Relaxed surfaces of Ba2AgO3 (Immm)

Miller indices refer to the conventional cell with roughly a = 3.8 Å, b = 4.2 Å, c = 13.6 Å. A slab's termination, or an adsorbate's site, needn't be the most stable one. Unless it was free, the lattice is the bulk crystal's, which may come from another functional.

A (110) slab (8 Ag, 16 Ba and 24 O atoms), relaxed in r2SCAN:
48
Lattice="7.3373 0 0 -2.897 10.5168 0 0 0 27.107" pbc="T T F"
O 2.759 6.591 8.311
Ag 1.219 2.812 9.334
Ba 4.21 4.87 9.288
Ba 0.529 6.366 9.287
Ag 3.435 8.168 9.349
Ba 5.575 1.216 9.383
O 3.139 1.979 9.423
O -0.7 3.625 9.408
Ba -0.792 10.046 9.4
O -1.98 7.388 9.477
O 1.526 9.009 9.488
O 4.101 9.706 10.488
O 1.921 4.57 10.821
Ag 0.312 0.735 12.071
O 5.635 1.556 12.051
Ba 3.199 2.572 12.123
Ba -0.433 4.097 12.094
O 4.444 5.171 12.11
Ag 2.532 5.983 12.125
O 0.611 6.782 12.13
O -0.604 10.346 12.067
Ba -1.854 7.844 12.152
Ba 1.861 9.399 12.17
O 3.151 7.385 13.462
O 0.944 2.313 13.645
Ba 2.234 0.299 14.937
Ba 5.949 1.854 14.955
O 3.484 2.916 14.977
Ag 1.563 3.715 14.982
O -0.349 4.527 14.997
Ba 4.527 5.601 15.013
Ba 0.896 7.125 14.984
Ag 3.782 8.963 15.036
O 1.801 9.869 15.04
O -1.541 8.142 15.056
O 2.173 5.128 16.286
O 4.434 10.509 16.619
O 2.569 0.689 17.619
O 6.075 2.309 17.63
O 4.795 6.073 17.699
O 0.956 7.718 17.684
Ba -1.481 8.482 17.725
Ba 1.989 10.169 17.707
Ag 0.66 1.53 17.758
Ba 3.565 3.332 17.82
Ba -0.116 4.828 17.819
Ag 2.875 6.886 17.773
O 1.335 3.107 18.796

A (001) slab (4 Ag, 8 Ba and 12 O atoms), relaxed in r2SCAN:
24
Lattice="5.7079 0 0 -0.786 5.6535 0 0 0 26.8239" pbc="T T F"
O 0 0 7.93
O 2.461 2.827 7.93
Ba 2.854 0 8.031
Ba -0.393 2.827 8.031
Ag 0 0 10.035
O 4.084 1.413 9.986
Ag 2.461 2.827 10.035
O 0.837 4.24 9.986
Ba 2.854 0 12.024
Ba -0.393 2.827 12.024
O 0 0 12.179
O 2.461 2.827 12.179
O 2.854 0 14.645
O -0.393 2.827 14.645
Ba 0 0 14.8
Ba 2.461 2.827 14.8
Ag 2.854 0 16.789
O 1.23 1.413 16.838
Ag -0.393 2.827 16.789
O 3.691 4.24 16.838
Ba 0 0 18.793
Ba 2.461 2.827 18.793
O 2.854 0 18.894
O -0.393 2.827 18.894

A (121) slab (12 Ag, 24 Ba and 36 O atoms), relaxed in r2SCAN:
72
Lattice="7.3373 0 0 0.9826 16.0779 0 0 0 26.3495" pbc="T T F"
Ba 0.64 3.343 8.058
Ba 4.8 11.382 8.058
O 2.915 4.327 8.445
O 7.075 12.366 8.445
Ag 4.944 4.864 8.501
Ag 1.767 12.903 8.501
O 6.911 0.843 8.659
O 3.734 8.882 8.659
O 6.935 5.515 8.856
O 3.757 13.554 8.856
Ba 2.167 6.805 9.141
Ba 6.327 14.844 9.141
Ba 5.861 8.029 9.769
Ba 2.683 16.068 9.769
O 4.14 0.889 10.311
O 0.962 8.928 10.311
Ag 6.089 1.764 10.374
Ag 2.912 9.803 10.374
O 0.692 2.666 10.621
O 4.403 5.938 10.565
O 4.852 10.705 10.621
O 1.226 13.977 10.565
Ba 3.157 3.537 10.972
Ba 7.317 11.576 10.972
Ba 6.799 4.997 11.556
Ba 3.621 13.036 11.556
O 1.91 5.966 12.006
O 6.07 14.005 12.006
O 5.467 2.72 12.24
O 2.29 10.759 12.24
Ag 3.812 6.761 12.306
Ag 7.972 14.8 12.306
O 5.737 7.542 12.523
O 2.559 15.581 12.523
Ba 4.07 0.415 12.923
Ba 0.893 8.454 12.923
Ba 0.435 1.888 13.426
Ba 4.595 9.927 13.426
O 2.929 2.8 13.826
O 7.089 10.839 13.826
Ag 4.854 3.58 14.043
Ag 1.677 11.619 14.043
O 3.198 7.621 14.11
O 7.358 15.66 14.11
O 6.755 4.375 14.344
O 3.578 12.414 14.344
Ba 1.867 5.344 14.794
Ba 6.027 13.383 14.794
Ba 5.509 6.805 15.378
Ba 2.331 14.844 15.378
O 0.636 7.675 15.728
O 4.796 15.714 15.728
O 4.263 4.403 15.784
O 1.085 12.442 15.784
Ag 5.754 0.538 15.976
O 0.366 1.413 16.039
Ag 2.576 8.577 15.976
O 4.526 9.452 16.039
Ba 2.805 2.312 16.58
Ba 6.965 10.351 16.58
Ba 6.499 3.537 17.208
Ba 3.322 11.576 17.208
O 1.731 4.826 17.494
O 5.891 12.865 17.494
O 4.932 1.46 17.691
O 1.755 9.499 17.691
Ag 3.722 5.477 17.849
Ag 7.881 13.516 17.849
O 5.751 6.014 17.905
O 2.573 14.053 17.905
Ba 0.688 6.999 18.292
Ba 4.848 15.038 18.292

A (112) slab (8 Ag, 16 Ba and 24 O atoms), relaxed in r2SCAN with the first 22 atoms held:
48
Lattice="7.3373 0 0 0.6114 11.3994 0 0 0 26.2316" pbc="T T F"
Ba 6.613 0.432 11.276
O 6.636 3.289 11.331
Ba 6.919 6.132 11.276
O 6.942 8.989 11.331
O 1.894 4.776 11.812
O 2.2 10.475 11.812
O 4.184 0.563 12.293
Ba 4.207 3.419 12.348
O 4.49 6.262 12.293
Ba 4.513 9.119 12.348
Ag 2.22 0.668 13.116
Ag 2.526 6.368 13.116
O 0.256 0.773 13.938
Ba 0.539 3.616 13.884
O 0.562 6.473 13.938
Ba 0.844 9.316 13.884
O 2.852 2.26 14.42
O 3.157 7.96 14.42
O 5.447 3.747 14.901
O 5.753 9.446 14.901
Ba 5.164 0.904 14.956
Ba 5.47 6.603 14.956
Ag 6.607 0.4 8.161
O 5.475 10.831 8.163
Ba 5.948 8.409 8.634
Ba 5.651 3.437 8.803
O 5.491 5.798 9.034
O 0.66 1.514 9.234
O 0.918 7.452 9.395
Ba 2.932 0.265 9.567
O 3.334 3.098 9.83
Ba 3.118 6.07 9.764
O 3.49 8.766 9.925
Ag 1.313 3.167 10.496
Ag 1.553 8.93 10.568
Ag 3.433 3.868 15.736
Ag 3.804 9.505 15.664
O 1.868 9.669 16.307
O 1.412 3.938 16.401
Ba 1.628 0.966 16.468
Ba 1.814 6.771 16.664
O 4.439 10.983 16.837
O 4.086 5.522 16.998
O 6.593 1.238 17.198
Ba 6.432 3.598 17.429
Ba 6.747 10.026 17.598
Ag 5.476 6.635 18.071
O 7.22 7.604 18.068

A (132) slab (8 Ag, 16 Ba and 24 O atoms), relaxed in r2SCAN with the first 20 atoms held:
48
Lattice="7.3373 0 0 3.2028 11.3075 0 0 0 25.9292" pbc="T T F"
O 1.89 5.013 11.042
Ba 7.29 10.714 11.069
Ag 3.854 5.731 11.456
Ba 0.418 0.748 11.844
O 5.819 6.449 11.871
O 9.603 9.697 12.114
O 2.847 1.636 12.356
Ba 8.247 7.338 12.384
Ag 4.811 2.354 12.771
O 6.776 3.073 13.186
Ba 4.578 8.679 13.158
O 3.223 6.32 13.428
Ba 1.867 3.961 13.698
O 7.007 9.567 13.671
Ag 8.971 10.285 14.086
Ba 5.536 5.302 14.473
O 3.598 11.003 14.5
O 4.18 2.943 14.743
Ba 2.824 0.584 15.013
O 7.964 6.19 14.985
Ba 4.839 11.007 8.038
O 7.329 5.661 8.381
O 3.683 8.671 8.352
Ba 2.211 6.443 8.45
O 3.903 0.569 8.641
Ag 5.939 1.037 8.799
O 0.604 1.618 9.249
Ba 5.913 7.422 9.242
O 4.394 5.14 9.577
Ba 3.091 2.794 9.768
O 8.425 8.352 9.913
Ba 6.822 4.089 10.204
Ag 2.943 9.178 10.18
O 4.823 9.948 10.584
O 5.361 1.792 10.94
Ag 2.53 6.948 15.397
O 4.426 7.805 15.666
Ba 6.426 1.966 15.797
O 8.359 10.952 15.972
Ba 6.871 8.727 16.353
O 1.68 3.159 16.734
Ag 3.728 3.744 16.968
O 5.753 4.235 16.951
Ba 3.218 9.681 17.051
O 9.033 7.567 17.223
O 5.48 10.642 17.463
Ba 7.912 5.218 17.601
Ag 1.989 1.344 17.789

A (114) slab (12 Ag, 24 Ba and 36 O atoms), relaxed in r2SCAN:
72
Lattice="9.0515 0 0 2.6081 11.1139 0 0 0 28.81" pbc="T T F"
Ag 0.683 0.128 8.554
O 4.587 9.758 8.641
Ba 5.961 1.147 8.816
Ba 7.305 6.872 8.809
O 6.465 3.791 8.918
O 7.853 9.443 8.93
O 8.399 1.61 9.108
Ba 3.26 7.678 9.091
Ba 2.221 2.921 9.21
O 9.717 7.316 9.221
O 2.935 5.124 9.651
Ag 8.096 3.475 10.027
Ag 9.424 9.106 10.097
O 4.047 1.913 10.679
Ba 6.107 10.156 10.688
O 5.507 7.422 10.773
Ba 5.01 4.688 10.958
O 7.691 5.213 10.991
O 8.949 10.831 11.041
O 9.715 3.147 11.316
Ba 10.207 5.966 11.398
O 11.038 8.776 11.362
Ba 8.806 0.499 11.569
Ag 5.63 1.562 12.204
Ag 7.048 7.111 12.219
Ba 2.57 2.739 13.124
Ba 3.878 8.293 13.096
O 4.387 11.095 13.139
O 3.083 5.524 13.161
O 6.445 9.04 13.35
O 5.126 3.438 13.416
Ba 7.824 4.015 13.51
Ba 9.097 9.566 13.457
O 7.3 1.233 13.635
O 8.59 6.777 13.667
Ag 4.676 5.169 14.405
Ag 5.98 10.726 14.405
O 9.814 3.561 15.143
O 11.104 9.105 15.175
Ba 1.528 6.323 15.3
Ba 0.255 0.773 15.353
O 4.227 6.9 15.393
O 2.907 1.298 15.46
O 6.269 4.815 15.649
Ba 5.474 2.045 15.714
Ba 6.782 7.599 15.686
O 7.574 10.357 15.671
Ag 2.304 3.227 16.591
Ag 3.723 8.776 16.606
Ba 9.598 9.839 17.241
O 7.366 1.563 17.448
Ba 8.197 4.373 17.412
O 8.688 7.191 17.494
O 1.662 5.126 17.819
O 3.011 10.621 17.769
Ba 4.342 5.65 17.852
O 3.845 2.916 18.037
Ba 3.246 0.182 18.122
O 5.306 8.425 18.131
Ag 8.98 1.233 18.713
Ag 10.307 6.863 18.783
O 6.417 5.214 19.159
O 8.687 3.022 19.589
Ba 7.131 7.417 19.599
Ba 6.092 2.66 19.719
O 10.005 8.729 19.702
O 1.499 0.896 19.88
O 2.887 6.548 19.892
Ba 2.047 3.466 20.001
Ba 3.392 9.192 19.993
O 4.766 0.58 20.169
Ag 8.67 10.21 20.255

A (130) slab (16 Ag, 32 Ba and 48 O atoms), relaxed in r2SCAN:
96
Lattice="9.0515 0 0 2.0887 17.9822 0 0 0 26.5211" pbc="T T F"
O 5.11 14.605 8.29
Ag 10.081 9.008 8.497
Ag 8.996 0.061 8.639
Ba 3.362 3.128 8.704
Ba 6.594 6.019 8.683
Ba 4.496 12.2 8.656
Ba 7.553 14.918 8.673
O 1.456 1.525 8.822
O 8.413 7.681 8.764
O 2.502 10.525 8.766
O 9.448 16.748 8.824
O 6.141 3.221 9.097
O 7.301 12.173 9.219
Ag 3.472 6.26 9.821
Ba 5.873 0.592 9.92
Ba 8.791 3.216 9.908
O 1.945 4.802 9.928
O 5.096 7.605 9.927
Ba 6.998 9.59 9.92
Ba 9.9 12.147 9.926
Ag 4.489 15.289 10.014
O 2.992 13.881 10.098
O 6.057 16.626 10.108
O 8.443 0.664 10.778
O 9.539 9.637 10.785
Ag 5.659 3.811 11.148
Ba 9.358 6.958 11.128
Ba 3.206 9.503 11.086
Ba 2.113 0.551 11.2
O 4.018 2.344 11.176
O 7.313 5.255 11.152
O 5.122 11.339 11.224
Ag 6.741 12.758 11.226
Ba 10.326 15.891 11.163
O 8.325 14.218 11.25
O 3.911 15.91 11.901
O 2.869 6.966 12.018
Ag 7.986 1.198 12.644
O 0.477 2.576 12.568
Ba 2.543 4.33 12.562
Ba 5.536 6.981 12.564
O 7.503 8.795 12.572
Ag 9.059 10.151 12.635
O 1.543 11.537 12.599
Ba 3.591 13.218 12.647
Ba 6.609 15.925 12.647
O 8.533 17.796 12.589
O 5.187 4.357 13.238
O 6.234 13.31 13.283
Ba 4.811 1.742 13.874
Ba 7.829 4.449 13.874
O 0.826 6.13 13.922
Ag 2.361 7.517 13.886
O 3.918 8.872 13.949
Ag 3.434 16.469 13.877
O 4.976 17.854 13.932
Ba 5.885 10.687 13.957
Ba 8.878 13.337 13.959
O 1.892 15.092 13.953
O 8.552 10.701 14.503
O 7.51 1.757 14.62
O 3.095 3.449 15.271
Ag 4.679 4.91 15.295
O 6.298 6.329 15.297
O 7.403 15.323 15.345
Ba 9.308 17.117 15.321
Ba 1.095 1.776 15.358
Ba 8.215 8.164 15.436
Ba 2.062 10.709 15.393
O 4.108 12.412 15.369
Ag 5.761 13.856 15.373
O 1.881 8.031 15.736
O 2.978 17.004 15.743
O 5.363 1.042 16.413
O 8.429 3.786 16.423
Ag 6.931 2.379 16.507
Ba 1.521 5.521 16.595
Ba 4.423 8.077 16.601
O 6.325 10.063 16.594
O 9.475 12.866 16.593
Ba 2.629 14.452 16.613
Ba 5.548 17.076 16.601
Ag 7.948 11.407 16.7
O 4.119 5.494 17.302
O 5.28 14.446 17.424
O 1.973 0.919 17.697
O 9.964 16.142 17.7
Ba 3.868 2.749 17.848
O 8.919 7.142 17.755
O 3.008 9.986 17.757
Ba 4.827 11.648 17.838
Ba 8.058 14.539 17.817
Ba 6.924 5.467 17.865
Ag 2.424 17.607 17.882
Ag 1.34 8.659 18.024
O 6.31 3.063 18.231
